Relaxed structures from a DFT study of these cases:
- (tert-butyl)(dimethylamino)dimethylsilane adsorbed on amorphous Al2O3 with 7.2 OH per nm²
- the reaction O-H* + SiMe2(tBu)(NMe2) → O-SiMe2(tBu)* + HNMe2 (SiMe2(tBu)(NMe2) = (tert-butyl)(dimethylamino)dimethylsilane) on amorphous Al2O3 with 7.2 OH per nm²
- the reaction SiMe2(tBu)(NMe2) → SiMe2(tBu)* + NMe2* (SiMe2(tBu)(NMe2) = (tert-butyl)(dimethylamino)dimethylsilane) on amorphous Al2O3 with 7.2 OH per nm²

They can include metastable forms and reference structures, such as a clean host or a free molecule. Learned potentials proposed many of the starting structures, and made any amorphous part.

A slab (Al36C8H35NO61Si), relaxed in r2SCAN+rVV10 with the first 52 atoms held:
142
Lattice="10.3634 0 0 -0.0736 10.699 0 0 0 32.5" pbc="T T F"
H 0.559 4.656 6
H 9.607 0.713 6.198
H 5.632 10.403 6.731
O 0.467 5.129 6.828
O 9.748 10.666 6.761
H 9.216 6.821 7.071
O 5.081 10.394 7.52
H 5.85 3.325 7.611
H 1.074 0.032 7.696
O 8.667 6.339 7.703
O 9.895 2.857 7.856
O 7.309 9.059 7.923
O 7.394 1.112 8.008
O 5.21 2.731 8.013
O 2.407 3.369 8.13
Al 9.449 4.684 8.081
Al 1.776 5.05 8.104
O 2.843 6.349 8.106
Al 8.641 10.293 8.097
O 1.708 0.529 8.281
Al 1.059 2.227 8.485
Al 5.694 1.061 8.626
O 7.882 4.029 8.639
O 9.609 8.793 8.656
Al 8.473 2.212 8.85
Al 5.698 9.097 8.78
Al 8.071 7.672 8.858
O 3.776 9.044 9.201
Al 3.864 3.176 9.336
O 0.419 4.942 9.326
O 9.387 0.712 9.424
Al 3.141 7.388 9.432
O 4.031 1.361 9.509
O 6.329 7.542 9.528
Al 2.936 10.63 9.5
O 5.972 10.427 9.972
Al 6.879 4.149 10.114
O 0.801 2.328 10.245
O 5.134 4.168 10.174
Al 10.305 8.272 10.16
O 1.593 7.613 10.329
O 9.011 7.104 10.36
O 7.605 2.534 10.503
O 2.728 4.054 10.619
Al 0.226 0.58 10.739
O 4.096 6.629 10.674
Al 0.954 4.024 10.782
O 1.936 10.629 10.955
O 7.274 5.504 11.122
Al 5.875 6.843 11.183
O 9.971 9.604 11.252
Al 4.009 4.947 11.604
Al 5.885 10.103 11.645
Al 8.893 5.932 11.689
O 10.062 4.552 11.936
Al 8.01 1.798 12.087
Al 2.006 7.296 12.082
O 9.724 1.292 12.206
O 6.37 8.435 12.217
O 4.388 10.561 12.5
O 6.877 0.539 12.589
O 2.48 5.66 12.565
O 5.239 5.963 12.618
O 0.324 7.49 12.688
Al 2.557 10.399 12.683
O 4.505 3.575 12.783
Al 10.103 9.162 12.909
O 2.782 8.544 13.064
O 2.294 1.463 13.312
O 7.65 3.033 13.278
O 8.679 6.026 13.446
O 0.907 10.255 13.521
Al 0.4 1.244 13.698
Al 3.524 2.55 13.798
Al 6.019 3.364 13.798
Al 9.634 4.467 13.825
Al 7.084 8.44 13.906
Al 5.385 0.22 14.037
O 8.829 8.692 14.008
O 0.1 2.918 14.302
Al 2.255 5.423 14.295
Al 5.17 6.136 14.324
Al 9.934 7.052 14.427
O 5.076 1.907 14.509
O 0.562 5.532 14.572
H 1.628 3.372 14.835
O 2.572 3.722 14.792
O 6.632 9.958 14.806
O 3.512 6.555 14.878
O 6.473 7.143 14.901
Al 2.865 8.342 14.932
O 3.903 10.002 14.912
O 9.494 0.815 15.001
O 5.957 4.68 14.95
O 1.018 8.051 15.177
O 8.612 4.234 15.377
Al 9.044 2.527 15.474
Al 7.47 5.608 15.717
Al 8.073 10.59 15.664
O 8.92 6.809 15.943
H 3.938 10.027 15.886
H 0.923 8.171 16.131
O 7.572 1.599 16.167
H 8.631 7.642 16.345
H 6.702 1.939 16.389
O 3.042 8.576 16.708
O 8.51 9.604 17.004
O 9.987 2.812 17.123
H 4.885 5.59 17.229
H 3.386 7.849 17.227
N 6.965 5.497 17.488
H 9.604 3.589 17.563
H 10.132 2.12 17.787
C 5.628 5.213 17.938
H 0.393 0.496 17.956
H 10.019 7.092 18.014
H 5.427 4.129 18.064
H 8.944 5.285 18.115
H 0.766 8.423 18.344
H 8.109 1.393 18.503
C 7.927 5.049 18.454
H 6.898 7.607 18.588
Si 8.764 9.176 18.566
H 7.858 3.959 18.663
C 10.186 7.959 18.652
H 5.419 5.682 18.915
C 0.366 0.475 19.055
C 7.186 8.447 19.231
H 6.374 9.179 19.211
H 1.111 10.511 19.338
H 7.813 5.541 19.436
C 8.33 1.089 19.528
H 0.62 1.467 19.457
C 9.309 10.678 19.6
H -0.041 7.596 19.674
H 7.386 0.769 19.976
H 8.663 1.977 20.083
H 7.287 8.079 20.255
C 9.492 10.283 21.07
H 10.233 9.49 21.191
H 8.554 9.94 21.512
H 9.908 0.445 21.656
